Relaxed surfaces of Pt3CuO6 (Cmmm)

Miller indices refer to the conventional cell with roughly a = 7.1 Å, b = 9.8 Å, c = 3.1 Å. A slab's termination, or an adsorbate's site, needn't be the most stable one. Unless it was free, the lattice is the bulk crystal's, which may come from another functional.

A (021) slab (4 Cu, 24 O and 12 Pt atoms, net moment 4 μB), relaxed in r2SCAN:
40
Lattice="6.8923 0 0 -3.176 6.1169 0 0 0 23.5359" pbc="T T F"
O -0.128 1.779 7.043
O 2.078 5.41 7.043
O 3.758 1.904 7.381
Pt -3.152 6.102 7.716
Pt -1.429 2.928 7.822
Pt 0.459 6.036 7.822
Cu 2.072 2.929 7.906
O 0.309 3.999 8.338
O 1.766 0.613 8.462
O 3.987 4.267 8.462
O 3.78 0.109 9.838
O 5.361 2.712 9.838
O 2.274 2.806 9.957
Pt 2.04 0.835 10.447
Pt 5.491 0.851 10.425
Cu 0.503 3.882 10.432
Pt 3.915 3.922 10.447
O -1.332 4.997 11.008
O 0.295 1.552 11.104
O 2.475 5.14 11.104
O 2.333 1.038 12.432
O 3.87 3.567 12.432
O 0.784 3.711 12.528
Pt 4.03 1.739 13.11
Pt 0.589 1.755 13.089
Cu -1.051 4.826 13.104
Pt 2.43 4.786 13.089
O -2.822 5.902 13.579
O -1.151 2.482 13.698
O 0.983 5.995 13.698
O 0.862 1.978 15.074
O 2.358 4.44 15.074
O -0.857 4.708 15.198
Cu -2.62 5.779 15.63
Pt -1.007 2.671 15.714
Pt 0.882 5.78 15.714
Pt 2.604 2.605 15.82
O 5.763 0.686 16.155
O 2.756 0.811 16.493
O 4.266 3.297 16.493

A (021) slab with H2O added as an adsorbate (4 Cu, 2 H, 25 O and 12 Pt atoms, net moment 4 μB), relaxed in r2SCAN with the first 20 atoms held:
43
Lattice="6.8923 0 0 -3.176 6.1169 0 0 0 23.5359" pbc="T T F"
O -0.128 1.779 5.793
O 2.078 5.41 5.793
O 3.758 1.904 6.131
Pt -3.152 6.102 6.466
Pt -1.429 2.928 6.572
Pt 0.459 6.036 6.572
Cu 2.072 2.929 6.656
O 0.309 3.999 7.088
O 1.766 0.613 7.212
O 3.987 4.267 7.212
O 3.78 0.109 8.588
O 5.361 2.712 8.588
O 2.274 2.806 8.707
Pt 2.04 0.835 9.197
Pt 5.491 0.851 9.175
Cu 0.503 3.882 9.182
Pt 3.915 3.922 9.197
O -1.332 4.997 9.758
O 0.295 1.552 9.854
O 2.475 5.14 9.854
O 2.351 1.025 11.179
O 3.877 3.564 11.169
O 0.794 3.719 11.28
Pt 0.6 1.754 11.83
Pt 2.451 4.787 11.848
Pt 4.048 1.736 11.853
Cu -1.018 4.79 11.856
O -2.784 5.892 12.337
O -1.141 2.485 12.415
O 1.008 6.008 12.541
O 0.914 2.031 13.789
O 2.477 4.415 13.825
O -0.764 4.638 13.988
Cu -2.459 5.798 14.377
Pt -0.919 2.625 14.533
Pt 2.676 2.559 14.527
Pt 0.992 5.68 14.492
O 5.885 0.628 14.966
O 2.745 0.757 15.23
O 4.306 3.153 15.325
O 1.014 5.375 16.577
H 0.321 6.077 16.68
H 1.857 5.828 16.763

A (021) slab with NH3 added as an adsorbate (4 Cu, 3 H, 1 N, 24 O and 12 Pt atoms, net moment 4 μB), relaxed in r2SCAN with the first 20 atoms held:
44
Lattice="6.8923 0 0 -3.176 6.1169 0 0 0 23.5359" pbc="T T F"
O -0.128 1.779 5.793
O 2.078 5.41 5.793
O 3.758 1.904 6.131
Pt -3.152 6.102 6.466
Pt -1.429 2.928 6.572
Pt 0.459 6.036 6.572
Cu 2.072 2.929 6.656
O 0.309 3.999 7.088
O 1.766 0.613 7.212
O 3.987 4.267 7.212
O 3.78 0.109 8.588
O 5.361 2.712 8.588
O 2.274 2.806 8.707
Pt 2.04 0.835 9.197
Pt 5.491 0.851 9.175
Cu 0.503 3.882 9.182
Pt 3.915 3.922 9.197
O -1.332 4.997 9.758
O 0.295 1.552 9.854
O 2.475 5.14 9.854
O 2.341 1.035 11.165
O 3.896 3.558 11.177
O 0.784 3.699 11.281
Pt 4.047 1.721 11.842
Pt 2.442 4.777 11.829
Pt 0.601 1.737 11.851
Cu -0.991 4.81 11.86
O -2.786 5.873 12.339
O 0.99 5.984 12.406
O -1.155 2.442 12.55
O 0.971 1.897 13.827
O 2.354 4.377 13.786
O -0.716 4.67 14.003
Cu -2.549 5.638 14.367
Pt -0.825 2.636 14.514
Pt 2.722 2.575 14.536
Pt 1 5.738 14.546
O 5.909 0.607 14.974
O 4.34 3.353 15.234
O 2.948 0.863 15.357
N -0.308 2.858 16.483
H 0.576 3.35 16.593
H -0.242 1.92 16.87
H -1.079 3.364 16.914
